Relaxed structures from a DFT study of the Si vacancy at the 90° Shockley partial in Si (Fd-3m)

They can include metastable forms and reference structures, such as a clean host or a free molecule. Learned potentials proposed many of the starting structures, and made any amorphous part.

The defect in the dipole's cell (Si575, charge -1, net moment 1 μB), relaxed in r2SCAN:
575
Lattice="18.8433 -18.9121 -0.0004 21.0148 18.9121 -0.0003 0 0 15.3992" pbc="T T T"
Si 16.434 -13.007 0.042
Si 23.078 -12.99 0.042
Si 18.653 -12.213 0.035
Si 25.252 -12.153 0.034
Si 11.927 -9.858 0.031
Si 7.476 -6.656 0.049
Si 9.708 -5.789 0.045
Si 32.938 6.652 0.049
Si 26.256 9.058 0.002
Si 28.496 9.856 0.033
Si 21.751 12.212 0.031
Si 17.325 13.014 0.022
Si 23.966 13 0.044
Si 20.996 -16.152 0.097
Si 16.515 -15.37 0.08
Si 9.698 -3.371 0.065
Si 31.791 -2.838 0.091
Si 5.062 -2.747 0.104
Si 37.822 -0.402 0.127
Si 35.491 0.365 0.137
Si 35.307 2.736 0.086
Si 8.646 2.901 0.126
Si 30.699 3.377 0.083
Si 4.33 3.569 0.098
Si 30.706 5.793 0.055
Si 17.212 15.366 0.07
Si 23.865 15.36 0.084
Si 19.391 16.166 0.074
Si 2.465 0.402 0.184
Si 4.727 -0.391 0.256
Si 9.091 0.622 0.53
Si 31.257 -0.593 0.63
Si 11.364 0.631 1.421
Si 29.02 -0.625 1.527
Si 15.755 -0.395 1.691
Si 24.68 0.41 1.73
Si 26.368 -5.931 1.847
Si 26.428 -3.598 1.818
Si 13.155 -3.474 1.822
Si 19.915 -3.54 1.827
Si 28.635 -2.914 1.803
Si 15.458 -2.741 1.818
Si 22.155 -2.735 1.819
Si 22.424 -0.384 1.771
Si 18.021 0.394 1.755
Si 18.29 2.744 1.814
Si 24.969 2.756 1.84
Si 11.776 2.914 1.78
Si 20.527 3.547 1.83
Si 13.991 3.601 1.798
Si 14.051 5.942 1.835
Si 15.293 -9.843 1.927
Si 21.942 -9.849 1.916
Si 28.521 -9.792 1.863
Si 17.525 -9.057 1.915
Si 24.138 -9.041 1.906
Si 30.742 -6.783 1.859
Si 17.565 -6.693 1.874
Si 24.164 -6.699 1.868
Si 32.916 -5.966 1.943
Si 13.089 -5.856 1.878
Si 19.8 -5.9 1.866
Si 27.262 3.498 1.86
Si 20.633 5.906 1.865
Si 27.332 5.874 1.898
Si 16.254 6.718 1.852
Si 22.866 6.699 1.879
Si 9.684 6.803 1.857
Si 16.27 9.068 1.879
Si 22.899 9.063 1.914
Si 11.905 9.814 1.862
Si 25.13 9.849 1.93
Si 18.473 9.857 1.905
Si 18.43 12.212 1.94
Si 17.665 -16.15 2.01
Si 19.868 -15.358 2.01
Si 13.082 -13.022 1.981
Si 19.772 -13.001 1.966
Si 15.309 -12.215 1.965
Si 21.972 -12.204 1.96
Si 10.815 -9.029 1.959
Si 10.83 -6.623 1.959
Si 6.32 -5.886 1.979
Si 32.858 -3.634 2
Si 6.245 -3.513 2.015
Si 34.986 -2.755 2.024
Si 8.467 -2.648 2.026
Si 31.942 2.664 2.044
Si 5.432 2.771 2.033
Si 34.164 3.518 2.016
Si 7.562 3.663 2.038
Si 7.505 5.995 1.965
Si 29.593 6.63 1.97
Si 29.608 9.034 1.963
Si 25.107 12.22 1.963
Si 20.629 13.007 1.955
Si 20.517 15.365 1.995
Si 22.717 16.154 2.009
Si 1.358 -0.402 2.079
Si 38.937 0.396 2.055
Si 34.588 -0.411 2.182
Si 5.801 0.423 2.202
Si 8.084 -0.309 2.387
Si 32.324 0.338 2.441
Si 12.381 -0.302 3.419
Si 28.036 0.316 3.498
Si 25.751 -0.395 3.634
Si 14.68 0.408 3.593
Si 29.65 -3.745 3.746
Si 16.562 -3.539 3.75
Si 25.43 -2.741 3.735
Si 12.031 -2.645 3.74
Si 19.094 -0.399 3.692
Si 21.349 0.408 3.703
Si 14.999 2.754 3.717
Si 17.223 3.542 3.74
Si 10.771 3.76 3.732
Si 18.636 -9.845 3.847
Si 25.224 -9.825 3.836
Si 14.169 -9.051 3.85
Si 20.851 -9.05 3.837
Si 27.421 -9.048 3.791
Si 14.202 -6.669 3.808
Si 20.888 -6.691 3.798
Si 27.428 -6.728 3.775
Si 29.647 -6.05 3.774
Si 16.458 -5.903 3.795
Si 23.102 -5.887 3.789
Si 23.209 -3.53 3.754
Si 18.826 -2.751 3.75
Si 28.393 2.662 3.769
Si 21.61 2.761 3.757
Si 23.869 3.552 3.769
Si 17.322 5.901 3.773
Si 23.97 5.914 3.804
Si 10.777 6.065 3.77
Si 12.997 6.742 3.768
Si 19.54 6.696 3.792
Si 26.222 6.686 3.824
Si 13.001 9.062 3.788
Si 19.57 9.054 3.824
Si 15.199 9.837 3.82
Si 21.784 9.851 3.841
Si 20.991 -16.154 3.943
Si 16.542 -15.354 3.936
Si 16.448 -12.993 3.896
Si 23.075 -12.993 3.891
Si 18.663 -12.205 3.888
Si 25.249 -12.159 3.884
Si 11.929 -9.853 3.884
Si 7.475 -6.653 3.901
Si 9.708 -5.788 3.897
Si 9.698 -3.37 3.916
Si 31.777 -2.876 3.945
Si 5.063 -2.746 3.948
Si 30.724 3.379 3.942
Si 4.327 3.566 3.946
Si 30.713 5.795 3.908
Si 32.946 6.659 3.904
Si 26.253 9.064 3.855
Si 28.495 9.859 3.887
Si 15.17 12.169 3.858
Si 21.751 12.212 3.874
Si 17.343 12.999 3.877
Si 23.966 13 3.889
Si 17.246 15.351 3.931
Si 23.866 15.361 3.927
Si 19.419 16.161 3.937
Si 37.933 -0.395 4.023
Si 2.453 0.399 4.012
Si 35.345 2.756 3.953
Si 8.643 2.898 3.975
Si 4.719 -0.391 4.091
Si 35.678 0.4 4.074
Si 31.336 -0.607 4.426
Si 9.086 0.62 4.381
Si 29.076 -0.613 5.336
Si 11.36 0.629 5.272
Si 15.759 -0.394 5.546
Si 22.43 -0.385 5.625
Si 18.026 0.396 5.616
Si 24.691 0.407 5.584
Si 11.774 2.912 5.632
Si 28.519 -9.797 5.714
Si 30.739 -6.786 5.708
Si 17.564 -6.693 5.727
Si 24.169 -6.692 5.719
Si 13.09 -5.855 5.729
Si 19.798 -5.9 5.72
Si 26.375 -5.922 5.697
Si 26.442 -3.584 5.665
Si 13.157 -3.473 5.673
Si 19.91 -3.54 5.682
Si 28.657 -2.9 5.652
Si 15.461 -2.741 5.671
Si 22.147 -2.734 5.677
Si 18.288 2.748 5.667
Si 24.978 2.754 5.686
Si 20.526 3.548 5.686
Si 27.277 3.49 5.699
Si 13.989 3.599 5.652
Si 14.05 5.938 5.691
Si 20.63 5.908 5.717
Si 27.339 5.868 5.741
Si 16.259 6.701 5.707
Si 22.863 6.701 5.733
Si 9.681 6.799 5.708
Si 16.283 9.043 5.74
Si 11.903 9.811 5.711
Si 13.086 -13.026 5.835
Si 19.78 -12.995 5.819
Si 15.313 -12.215 5.817
Si 21.978 -12.199 5.812
Si 15.294 -9.843 5.78
Si 21.946 -9.844 5.768
Si 17.526 -9.057 5.768
Si 10.816 -9.029 5.812
Si 24.142 -9.037 5.758
Si 10.831 -6.622 5.811
Si 32.922 -5.988 5.789
Si 6.315 -5.882 5.829
Si 32.864 -3.66 5.843
Si 7.502 5.992 5.816
Si 29.599 6.623 5.825
Si 29.611 9.031 5.813
Si 22.895 9.065 5.766
Si 18.481 9.845 5.754
Si 25.127 9.852 5.783
Si 18.449 12.196 5.79
Si 25.102 12.223 5.814
Si 20.643 12.999 5.807
Si 20.544 15.355 5.848
Si 17.685 -16.144 5.869
Si 19.881 -15.351 5.865
Si 6.239 -3.509 5.865
Si 34.994 -2.77 5.864
Si 8.463 -2.646 5.876
Si 1.411 -0.4 5.944
Si 39.025 0.41 5.933
Si 31.954 2.645 5.904
Si 5.427 2.769 5.883
Si 34.173 3.513 5.874
Si 7.558 3.66 5.887
Si 22.736 16.152 5.862
Si 34.63 -0.422 6.026
Si 5.784 0.42 6.05
Si 8.072 -0.309 6.236
Si 32.361 0.311 6.279
Si 12.378 -0.303 7.268
Si 28.085 0.326 7.334
Si 14.674 0.406 7.442
Si 25.793 -0.391 7.477
Si 27.422 -9.046 7.642
Si 20.893 -6.689 7.649
Si 27.431 -6.726 7.625
Si 29.648 -6.046 7.623
Si 16.458 -5.903 7.648
Si 23.109 -5.882 7.641
Si 29.665 -3.743 7.596
Si 16.564 -3.539 7.604
Si 23.22 -3.525 7.604
Si 18.83 -2.749 7.607
Si 25.442 -2.732 7.584
Si 12.029 -2.646 7.589
Si 19.114 -0.398 7.551
Si 21.382 0.404 7.57
Si 28.411 2.668 7.61
Si 14.998 2.751 7.568
Si 21.619 2.759 7.608
Si 17.221 3.542 7.595
Si 23.88 3.544 7.619
Si 10.769 3.762 7.583
Si 17.322 5.899 7.633
Si 10.776 6.068 7.622
Si 12.995 6.749 7.621
Si 19.539 6.698 7.646
Si 12.999 9.071 7.642
Si 16.45 -12.997 7.748
Si 23.077 -12.992 7.744
Si 18.665 -12.206 7.74
Si 25.25 -12.157 7.736
Si 11.93 -9.861 7.735
Si 18.639 -9.845 7.698
Si 25.226 -9.823 7.687
Si 14.168 -9.055 7.701
Si 20.854 -9.048 7.689
Si 7.473 -6.651 7.749
Si 14.202 -6.671 7.659
Si 9.706 -5.786 7.746
Si 23.973 5.909 7.654
Si 26.227 6.677 7.671
Si 19.57 9.056 7.681
Si 26.254 9.059 7.703
Si 15.202 9.83 7.668
Si 21.785 9.851 7.696
Si 28.493 9.862 7.732
Si 15.179 12.159 7.705
Si 21.752 12.211 7.733
Si 17.355 12.983 7.717
Si 23.966 13.001 7.746
Si 20.995 -16.153 7.8
Si 16.542 -15.357 7.79
Si 9.696 -3.369 7.766
Si 31.803 -2.91 7.783
Si 5.063 -2.746 7.806
Si 35.349 2.739 7.808
Si 8.641 2.9 7.826
Si 30.746 3.343 7.818
Si 4.33 3.567 7.8
Si 30.718 5.768 7.759
Si 32.943 6.647 7.758
Si 17.27 15.327 7.76
Si 23.866 15.361 7.788
Si 19.434 16.156 7.776
Si 37.963 -0.399 7.859
Si 2.463 0.401 7.89
Si 35.72 0.39 7.909
Si 4.725 -0.39 7.959
Si 9.082 0.621 8.229
Si 31.413 -0.64 8.28
Si 11.357 0.629 9.12
Si 29.153 -0.597 9.168
Si 15.754 -0.395 9.392
Si 26.384 -5.909 9.546
Si 26.459 -3.573 9.511
Si 13.154 -3.474 9.523
Si 19.924 -3.538 9.535
Si 28.668 -2.866 9.491
Si 15.457 -2.741 9.52
Si 22.169 -2.732 9.533
Si 22.489 -0.386 9.491
Si 18.019 0.395 9.459
Si 24.784 0.395 9.466
Si 18.29 2.746 9.517
Si 24.994 2.75 9.538
Si 11.772 2.912 9.481
Si 20.528 3.549 9.534
Si 27.287 3.479 9.546
Si 13.988 3.598 9.5
Si 14.05 5.938 9.54
Si 15.289 -9.856 9.629
Si 21.95 -9.843 9.619
Si 28.522 -9.786 9.566
Si 17.522 -9.063 9.618
Si 24.147 -9.03 9.608
Si 30.743 -6.76 9.565
Si 17.566 -6.696 9.577
Si 24.179 -6.686 9.57
Si 32.935 -5.995 9.632
Si 13.088 -5.855 9.578
Si 19.803 -5.899 9.571
Si 20.632 5.909 9.568
Si 27.342 5.861 9.591
Si 16.256 6.71 9.562
Si 22.865 6.7 9.581
Si 9.684 6.808 9.56
Si 16.276 9.056 9.6
Si 22.898 9.063 9.617
Si 11.901 9.831 9.567
Si 25.129 9.849 9.632
Si 18.477 9.852 9.611
Si 17.678 -16.152 9.724
Si 19.876 -15.355 9.718
Si 13.072 -13.07 9.682
Si 19.778 -12.998 9.672
Si 15.298 -12.235 9.665
Si 21.977 -12.198 9.663
Si 10.815 -9.027 9.658
Si 10.829 -6.621 9.659
Si 6.317 -5.884 9.681
Si 32.884 -3.677 9.693
Si 6.242 -3.511 9.718
Si 35.025 -2.805 9.683
Si 8.465 -2.647 9.728
Si 5.432 2.772 9.736
Si 34.134 3.452 9.723
Si 7.562 3.665 9.74
Si 7.506 5.998 9.667
Si 29.596 6.634 9.657
Si 29.609 9.036 9.656
Si 18.439 12.204 9.651
Si 25.105 12.22 9.665
Si 20.635 13.002 9.663
Si 20.528 15.358 9.708
Si 22.724 16.153 9.721
Si 34.68 -0.468 9.828
Si 1.386 -0.4 9.812
Si 38.981 0.397 9.811
Si 31.952 2.468 9.771
Si 5.796 0.424 9.907
Si 8.079 -0.309 10.09
Si 32.411 0.011 10.261
Si 12.377 -0.303 11.116
Si 28.31 0.299 11.264
Si 14.674 0.407 11.29
Si 29.79 -3.572 11.422
Si 16.562 -3.54 11.45
Si 25.482 -2.73 11.446
Si 12.028 -2.645 11.439
Si 19.104 -0.4 11.388
Si 25.928 -0.404 11.367
Si 21.366 0.406 11.396
Si 14.998 2.752 11.417
Si 17.221 3.542 11.443
Si 10.77 3.762 11.433
Si 18.636 -9.849 11.547
Si 25.246 -9.797 11.536
Si 14.167 -9.055 11.547
Si 20.853 -9.048 11.538
Si 27.445 -9 11.49
Si 14.202 -6.672 11.507
Si 20.899 -6.688 11.499
Si 27.478 -6.665 11.471
Si 16.457 -5.905 11.495
Si 23.118 -5.878 11.492
Si 29.692 -5.917 11.467
Si 23.246 -3.521 11.46
Si 18.826 -2.751 11.45
Si 31.877 -2.515 11.45
Si 28.425 2.667 11.464
Si 21.62 2.759 11.454
Si 23.882 3.546 11.463
Si 17.322 5.9 11.482
Si 23.974 5.909 11.502
Si 10.777 6.067 11.471
Si 12.996 6.747 11.469
Si 19.539 6.699 11.496
Si 26.228 6.676 11.518
Si 12.999 9.068 11.487
Si 19.569 9.057 11.533
Si 15.193 9.849 11.531
Si 21.785 9.851 11.545
Si 20.999 -16.149 11.65
Si 16.523 -15.372 11.639
Si 16.437 -13.01 11.596
Si 23.086 -12.981 11.593
Si 18.655 -12.212 11.589
Si 25.26 -12.138 11.585
Si 11.931 -9.857 11.579
Si 7.475 -6.655 11.6
Si 9.707 -5.788 11.596
Si 9.697 -3.37 11.616
Si 30.729 3.388 11.589
Si 30.719 5.796 11.582
Si 32.943 6.654 11.593
Si 26.256 9.057 11.552
Si 28.495 9.858 11.583
Si 15.156 12.185 11.575
Si 21.751 12.211 11.583
Si 17.338 12.996 11.583
Si 23.966 13 11.595
Si 17.233 15.343 11.63
Si 23.865 15.36 11.638
Si 19.407 16.157 11.641
Si 5.062 -2.746 11.656
Si 37.895 -0.405 11.749
Si 2.464 0.403 11.74
Si 35.326 2.714 11.652
Si 8.644 2.9 11.676
Si 4.334 3.575 11.65
Si 4.726 -0.391 11.808
Si 35.607 0.353 11.795
Si 9.087 0.621 12.081
Si 11.36 0.63 12.971
Si 29.361 -0.492 13.243
Si 15.755 -0.395 13.239
Si 22.454 -0.387 13.309
Si 18.02 0.395 13.304
Si 24.731 0.397 13.258
Si 11.774 2.913 13.331
Si 13.99 3.599 13.35
Si 28.524 -9.782 13.409
Si 30.734 -6.753 13.389
Si 17.561 -6.701 13.424
Si 24.201 -6.667 13.417
Si 13.088 -5.856 13.427
Si 19.796 -5.904 13.416
Si 26.414 -5.877 13.396
Si 13.155 -3.474 13.371
Si 19.915 -3.543 13.378
Si 26.539 -3.529 13.369
Si 32.78 -3.502 13.436
Si 28.776 -2.797 13.366
Si 15.457 -2.741 13.367
Si 22.156 -2.735 13.37
Si 18.29 2.745 13.364
Si 24.988 2.747 13.382
Si 20.528 3.548 13.38
Si 27.285 3.48 13.395
Si 14.051 5.939 13.388
Si 20.633 5.908 13.416
Si 27.341 5.86 13.439
Si 16.256 6.709 13.411
Si 22.866 6.7 13.429
Si 9.685 6.811 13.405
Si 16.275 9.055 13.447
Si 11.902 9.837 13.402
Si 13.05 -13.068 13.525
Si 19.78 -12.994 13.518
Si 15.284 -12.243 13.512
Si 21.98 -12.192 13.51
Si 15.28 -9.863 13.477
Si 21.957 -9.834 13.465
Si 17.515 -9.069 13.465
Si 10.815 -9.03 13.506
Si 24.156 -9.017 13.456
Si 10.83 -6.624 13.507
Si 6.318 -5.885 13.53
Si 32.878 -5.871 13.458
Si 34.954 -2.747 13.547
Si 7.507 5.999 13.515
Si 29.599 6.622 13.506
Si 29.611 9.028 13.507
Si 22.898 9.064 13.466
Si 25.13 9.849 13.48
Si 18.475 9.854 13.462
Si 18.436 12.207 13.502
Si 25.105 12.22 13.514
Si 20.634 13.002 13.512
Si 17.676 -16.149 13.568
Si 19.876 -15.351 13.565
Si 6.243 -3.512 13.567
Si 8.465 -2.647 13.577
Si 34.304 -0.461 13.63
Si 38.984 0.402 13.649
Si 31.841 2.598 13.559
Si 5.434 2.772 13.584
Si 34.105 3.45 13.554
Si 7.563 3.666 13.588
Si 20.524 15.357 13.555
Si 22.721 16.152 13.568
Si 1.387 -0.402 13.657
Si 31.747 0.211 13.838
Si 5.797 0.424 13.756
Si 8.081 -0.309 13.94
Si 12.38 -0.303 14.966
Si 28.033 0.328 15.068
Si 14.676 0.406 15.139
Si 19.102 -0.4 15.234
Si 25.755 -0.394 15.189
Si 21.364 0.406 15.239
Si 27.426 -9.039 15.339
Si 20.893 -6.692 15.344
Si 27.438 -6.718 15.325
Si 29.656 -6.043 15.324
Si 16.457 -5.904 15.343
Si 23.11 -5.885 15.334
Si 29.679 -3.739 15.309
Si 16.562 -3.54 15.298
Si 23.226 -3.529 15.295
Si 18.826 -2.751 15.298
Si 25.453 -2.739 15.275
Si 12.03 -2.646 15.288
Si 28.375 2.669 15.338
Si 14.999 2.751 15.266
Si 21.617 2.758 15.301
Si 17.222 3.54 15.292
Si 23.878 3.545 15.309
Si 10.772 3.765 15.281
Si 17.323 5.898 15.329
Si 23.974 5.909 15.349
Si 10.778 6.072 15.318
Si 19.539 6.698 15.344
Si 12.996 6.754 15.314
Si 12.997 9.078 15.329
Si 18.634 -9.85 15.394
Si 25.229 -9.818 15.385
Si 14.166 -9.055 15.397
Si 20.851 -9.052 15.384
Si 14.201 -6.672 15.356
Si 26.228 6.677 15.366
Si 19.57 9.056 15.38
Si 15.184 9.878 15.357
Si 21.785 9.851 15.394
Si 15.137 12.227 15.379
